Relaxed structures from a DFT study of interstitial F in amorphous InGaZnO4

They can include metastable forms and reference structures, such as a clean host or a free molecule. Learned potentials proposed many of the starting structures, and made any amorphous part.

A periodic cell (FGa24In24O96Zn24, charge -1), relaxed in r2SCAN:
169
Lattice="12.8387 0 0 0 12.8387 0 0 0 12.8387" pbc="T T T"
O 2.44 6.078 0.138
O 12.629 9.367 0.148
In 12.69 12.576 0.187
In 6.565 12.224 0.335
O 6.678 3.745 0.413
O 9.831 6.552 0.446
O 7.109 10.001 0.524
Zn 3.067 10.563 0.508
Zn 11.357 2.751 0.6
O 9.927 9.699 0.556
In 0.822 7.661 0.679
In 8.495 8.19 0.673
Zn 9.394 11.558 0.849
In 1.625 2.383 0.875
Ga 5.221 2.762 0.908
O 2.753 8.57 0.97
O 5.438 0.977 1.106
O 4.981 6.184 1.075
O 1.527 11.65 1.336
O 4.784 11.177 1.412
Zn 8.379 3.6 1.472
O 11.198 11.918 1.545
O 12.606 1.527 1.611
Ga 3.435 5.212 1.602
Zn 11.606 9.984 1.731
O 10.444 4.009 2.026
Zn 10.885 5.969 1.976
O 7.966 12.29 1.953
O 1.923 4.048 2.116
O 12.727 6.707 2.293
Zn 4.221 12.8 2.256
O 2.661 1.207 2.376
O 4.566 3.672 2.456
In 6.235 9.931 2.472
O 7.628 8.211 2.592
Zn 6.075 6.725 2.687
O 7.543 5.211 2.804
Ga 3.108 8.175 2.81
O 7.523 2.353 2.852
Zn 11.671 0.377 2.98
O 2.851 6.351 3.022
Ga 1.692 12.487 2.971
Ga 8.277 0.737 3.233
O 4.885 8.446 3.156
O 1.701 9.098 3.498
O 11.307 9.347 3.534
O 10.119 1.389 3.599
In 0.815 5.272 3.576
O 10.061 6.696 3.557
In 2.94 2.819 3.728
Ga 10.605 3.213 3.68
Zn 9.322 8.448 3.701
In 6.254 3.769 3.751
Zn 12.826 8.179 3.832
O 3.202 11.96 3.989
O 0.253 12.503 4.053
O 12.277 3.746 4.211
Ga 8.715 5.674 4.161
O 5.388 5.733 4.361
O 6.108 10.576 4.426
O 9.279 3.979 4.729
O 2.352 4.484 4.841
O 8.211 12.684 4.83
O 4.523 2.041 4.865
Zn 2.252 10.297 4.889
F 1.482 1.934 4.957
Ga 3.603 5.822 4.954
O 0.12 6.685 5.019
Zn 5.079 8.99 5.15
O 8.998 9.504 5.223
Zn 4.163 0.124 5.396
O 3.437 7.553 5.464
In 10.961 10.088 5.541
Zn 9.799 0.709 5.707
Ga 7.081 11.48 5.679
O 6.708 3.804 5.817
O 8.202 6.373 5.79
O 10.965 12.096 5.862
O 0.619 10.324 6.006
In 12.749 3.026 6.098
O 3.699 10.057 6.232
In 0.139 12.372 6.226
Ga 8.473 3.347 6.27
O 10.723 2.443 6.413
In 6.189 6.079 6.428
O 5.841 12.779 6.421
O 6.138 8.176 6.555
In 4.791 3.061 6.659
O 4.229 5.077 6.74
Zn 8.045 8.721 6.687
Ga 12.779 6.418 6.773
O 2.716 12.698 6.903
O 8.435 1.591 6.993
O 0.648 4.683 7.14
O 0.322 1.347 7.209
O 11.42 8.983 7.232
In 3.064 8.191 7.349
O 7.41 10.6 7.297
Zn 9.359 6.082 7.361
Ga 6.852 0.878 7.659
O 3.015 2.693 7.744
O 11.253 5.987 7.749
O 0.975 7.692 7.671
Ga 3.277 11.139 7.669
Ga 1.989 1.217 7.938
O 8.749 4.258 7.858
Ga 0.247 9.691 7.866
O 5.99 2.425 8.207
In 2.368 4.586 8.303
O 8.857 7.742 8.271
Zn 5.986 9.706 8.268
O 12.588 11.479 8.264
In 10.101 2.262 8.419
O 2.141 9.887 8.481
O 6.264 5.949 8.621
O 2.99 6.471 8.808
O 4.576 8.502 8.892
Zn 10.513 8.732 8.922
O 4.532 11.194 8.985
O 11.906 3.138 9.232
Ga 11.778 4.971 9.198
O 7.138 0.082 9.268
In 7.033 3.933 9.312
Ga 4.75 6.703 9.37
O 10.323 0.448 9.462
O 1.449 0.72 9.613
Ga 1.081 7.509 9.61
Ga 11.412 11.815 9.585
O 0.584 5.709 9.706
O 12.651 8.906 9.725
O 10.039 10.52 9.822
O 8.737 2.685 10.034
Zn 5.361 12.643 10.007
O 7.138 9.369 10.051
In 8.111 11.296 10.063
In 8.039 7.367 10.154
Zn 3.545 9.788 10.196
O 2.269 3.633 10.321
O 5.381 3.874 10.649
O 10.621 5.243 10.601
O 4.051 1.023 10.723
In 0.204 2.105 10.689
O 7.782 5.34 10.828
O 10.044 8.042 10.864
Ga 2.505 0.035 10.985
Ga 3.894 2.894 10.955
O 2.069 8.171 11.059
O 4.591 6.497 11.164
Zn 0.766 9.936 11.23
In 9.515 1.215 11.349
O 6.115 11.417 11.338
O 12.165 11.379 11.279
Zn 9.227 4.144 11.357
O 2.465 11.09 11.402
In 1.242 5.061 11.625
Zn 10.889 9.747 11.662
Ga 10.861 6.649 11.759
Ga 6.239 9.463 11.76
O 11.535 1.237 11.892
O 4.445 9.202 11.899
O 8.597 12.329 12
O 7.061 7.623 12.079
O 1.46 0.94 12.191
In 6.088 5.446 12.181
O 12.614 6.505 12.176
Ga 3.538 7.583 12.256
O 0.224 3.454 12.394
O 9.452 2.842 12.763
O 3.613 3.12 12.811

A periodic cell (FGa24In24O96Zn24, charge -1), relaxed in HSE06:
169
Lattice="12.8387 0 0 0 12.8387 0 0 0 12.8387" pbc="T T T"
O 2.451 6.077 0.113
O 12.632 9.347 0.156
In 12.69 12.589 0.193
O 6.67 3.743 0.414
In 6.558 12.223 0.363
O 9.854 6.59 0.452
O 7.097 10.014 0.543
Zn 3.047 10.569 0.517
Zn 11.362 2.763 0.6
O 9.917 9.717 0.559
In 0.823 7.646 0.684
In 8.502 8.207 0.68
Zn 9.399 11.582 0.847
In 1.627 2.385 0.869
Ga 5.219 2.756 0.907
O 2.744 8.561 0.957
O 5.438 0.975 1.115
O 4.99 6.155 1.063
O 1.516 11.669 1.348
O 4.774 11.175 1.418
Zn 8.375 3.587 1.468
O 11.209 11.922 1.541
O 12.612 1.535 1.604
Ga 3.433 5.216 1.593
Zn 11.602 9.99 1.736
O 7.978 12.325 1.94
O 10.448 4 2.038
Zn 10.878 5.966 1.987
O 1.93 4.05 2.1
O 12.738 6.693 2.293
Zn 4.214 12.801 2.263
O 2.655 1.219 2.373
O 4.571 3.662 2.456
In 6.212 9.911 2.467
O 7.627 8.21 2.578
Zn 6.077 6.711 2.678
O 7.551 5.202 2.82
Ga 3.106 8.17 2.798
O 7.523 2.354 2.859
Zn 11.674 0.383 2.974
O 2.851 6.352 3.005
Ga 1.684 12.512 2.98
O 4.879 8.436 3.145
Ga 8.279 0.745 3.24
O 1.713 9.092 3.502
O 11.32 9.338 3.545
O 10.12 1.39 3.606
In 0.815 5.261 3.574
O 10.052 6.675 3.569
In 2.948 2.827 3.716
Ga 10.607 3.21 3.692
In 6.255 3.774 3.738
Zn 9.313 8.426 3.704
Zn 0.002 8.166 3.839
O 3.192 11.979 3.99
O 0.25 12.523 4.063
O 12.272 3.75 4.224
Ga 8.72 5.649 4.18
O 5.386 5.726 4.35
O 6.111 10.562 4.407
O 9.285 3.958 4.75
O 2.357 4.49 4.808
O 8.203 12.679 4.824
F 1.477 1.96 4.931
O 4.498 2.045 4.876
Ga 3.606 5.821 4.945
Zn 2.252 10.306 4.89
O 0.124 6.665 5.021
Zn 5.078 8.978 5.151
O 9.01 9.462 5.233
Zn 4.144 0.14 5.416
O 3.433 7.542 5.47
In 10.944 10.074 5.539
Zn 9.797 0.699 5.708
Ga 7.059 11.483 5.665
O 6.694 3.788 5.793
O 8.196 6.332 5.805
O 10.953 12.072 5.856
O 0.634 10.351 6.024
In 12.75 3.018 6.099
O 3.699 10.045 6.235
In 0.106 12.369 6.232
Ga 8.442 3.345 6.275
O 10.751 2.411 6.434
In 6.179 6.062 6.413
O 5.849 12.79 6.411
O 6.136 8.139 6.534
In 4.788 3.059 6.656
O 4.224 5.059 6.71
Zn 8.021 8.713 6.691
Ga 12.795 6.394 6.774
O 2.759 12.699 6.944
O 8.439 1.591 6.989
O 0.663 4.663 7.14
O 0.358 1.336 7.18
O 11.425 9.012 7.237
In 3.063 8.179 7.346
O 7.38 10.581 7.261
Zn 9.357 6.077 7.38
Ga 6.858 0.876 7.655
O 11.264 5.968 7.74
O 0.975 7.682 7.667
Ga 3.282 11.119 7.672
O 3.027 2.691 7.755
Ga 2.002 1.216 7.945
O 8.745 4.244 7.858
Ga 0.248 9.71 7.87
O 6.007 2.432 8.184
In 2.379 4.578 8.295
O 8.851 7.737 8.297
Zn 5.981 9.726 8.291
O 12.577 11.491 8.279
In 10.096 2.272 8.417
O 2.141 9.875 8.475
O 6.226 5.892 8.584
O 2.999 6.454 8.787
O 4.579 8.485 8.871
Zn 10.502 8.764 8.916
O 4.528 11.173 8.996
Ga 11.779 4.98 9.207
O 7.126 0.054 9.251
O 11.891 3.148 9.253
In 7.023 3.938 9.304
Ga 4.753 6.691 9.351
O 10.344 0.479 9.478
O 1.439 0.754 9.622
Ga 1.074 7.518 9.596
Ga 11.402 11.826 9.599
O 0.579 5.721 9.71
O 12.659 8.918 9.721
O 10.022 10.545 9.832
O 8.731 2.691 10.029
Zn 5.354 12.627 10.017
O 7.147 9.393 10.07
In 8.106 11.318 10.115
In 8.071 7.401 10.192
Zn 3.533 9.769 10.195
O 2.299 3.666 10.315
O 10.62 5.271 10.602
O 4.036 1.018 10.71
In 0.179 2.102 10.696
O 5.397 3.851 10.66
O 7.764 5.369 10.813
O 10.065 8.056 10.872
Ga 2.488 0.043 10.986
Ga 3.897 2.889 10.952
O 2.085 8.171 11.028
O 4.616 6.507 11.15
Zn 0.759 9.938 11.234
Zn 9.217 4.164 11.328
O 12.158 11.386 11.293
In 9.521 1.242 11.35
O 2.455 11.099 11.402
O 6.131 11.434 11.364
In 1.252 5.062 11.61
Zn 10.892 9.758 11.674
Ga 10.879 6.663 11.767
Ga 6.24 9.471 11.774
O 11.53 1.243 11.904
O 4.451 9.196 11.891
O 8.604 12.365 12
O 7.087 7.65 12.088
O 1.448 0.943 12.193
In 6.078 5.425 12.165
O 12.629 6.499 12.177
Ga 3.534 7.583 12.229
O 0.244 3.455 12.376
O 9.46 2.871 12.745
O 3.617 3.098 12.806
